Relaxed structures: Ibam SiS2(010) on I-42m Cu2WS4(001)

1 cell of SiS2(010) on 1 of Cu2WS4(001), with [100] along [100]; the film is strained by −2.3% and −3.3% in the plane and +3.8% along its normal. The learned potential PET-MAD placed the film on the substrate, for up to three pairs of terminations. DFT then relaxed up to 6 Å on each side of the interface, with the rest of the substrate held and the rest of the film rigid, and the same atoms of each slab alone.

The interface (8 Cu, 32 S, 8 Si and 4 W atoms), relaxed in r2SCAN+rVV10:
52
Lattice="5.3975 0 0 0 5.3975 0 0 0 51.2" pbc="T T F"
S 1.407 1.408 6.765
S 3.988 3.987 6.765
Cu 2.697 0 8.064
Cu 0 2.694 8.068
W 2.698 2.698 8.052
S 3.982 1.41 9.351
S 1.409 3.984 9.351
S 1.288 1.288 11.883
S 4.109 4.109 11.883
W 0 0 13.172
Cu 2.699 0 13.172
Cu 0 2.699 13.172
S 4.109 1.288 14.46
S 1.288 4.109 14.46
S 1.411 1.411 16.935
S 3.987 3.987 16.935
Cu 2.699 0 18.224
Cu 0 2.699 18.224
W 2.699 2.699 18.224
S 3.987 1.411 19.513
S 1.411 3.987 19.513
S 1.288 1.288 22.033
S 4.103 4.112 22.032
Cu 2.695 0.001 23.329
W 5.394 0.001 23.322
Cu 5.394 2.7 23.318
S 4.109 1.292 24.613
S 1.28 4.107 24.613
S 1.522 1.348 27.2
S 3.854 4.043 27.202
Si 2.687 2.696 28.359
Si 2.687 5.394 28.356
S 3.85 1.344 29.515
S 1.522 4.046 29.514
S 1.145 1.345 32.139
S 4.226 4.044 32.139
Si 5.386 2.695 33.3
Si 5.382 5.394 33.299
S 4.226 1.348 34.46
S 1.141 4.047 34.463
S 1.527 1.345 37.066
S 3.844 4.044 37.066
Si 2.683 2.696 38.226
Si 2.687 5.394 38.226
S 3.839 1.348 39.39
S 1.528 4.046 39.386
S 1.138 1.345 42.051
S 4.228 4.042 42.053
Si 5.383 2.694 43.218
Si 5.382 5.393 43.216
S 4.237 1.344 44.392
S 1.131 4.044 44.391

The strained slab of Ibam SiS2(010) alone (16 S and 8 Si atoms), relaxed in r2SCAN+rVV10:
24
Lattice="5.3975 0 0 0 5.3975 0 0 0 30.72" pbc="T T F"
S 1.54 1.344 6.728
S 3.831 4.044 6.731
Si 2.685 2.693 7.904
Si 2.683 5.392 7.905
S 3.837 1.344 9.071
S 1.529 4.042 9.069
S 1.143 1.345 11.738
S 4.224 4.043 11.739
Si 5.385 2.695 12.899
Si 5.38 5.394 12.899
S 4.225 1.347 14.059
S 1.139 4.046 14.063
S 1.525 1.345 16.666
S 3.842 4.044 16.665
Si 2.682 2.695 17.825
Si 2.686 5.394 17.826
S 3.838 1.348 18.99
S 1.526 4.046 18.986
S 1.137 1.344 21.651
S 4.227 4.042 21.653
Si 5.382 2.693 22.817
Si 5.381 5.392 22.816
S 4.236 1.343 23.992
S 1.129 4.044 23.99
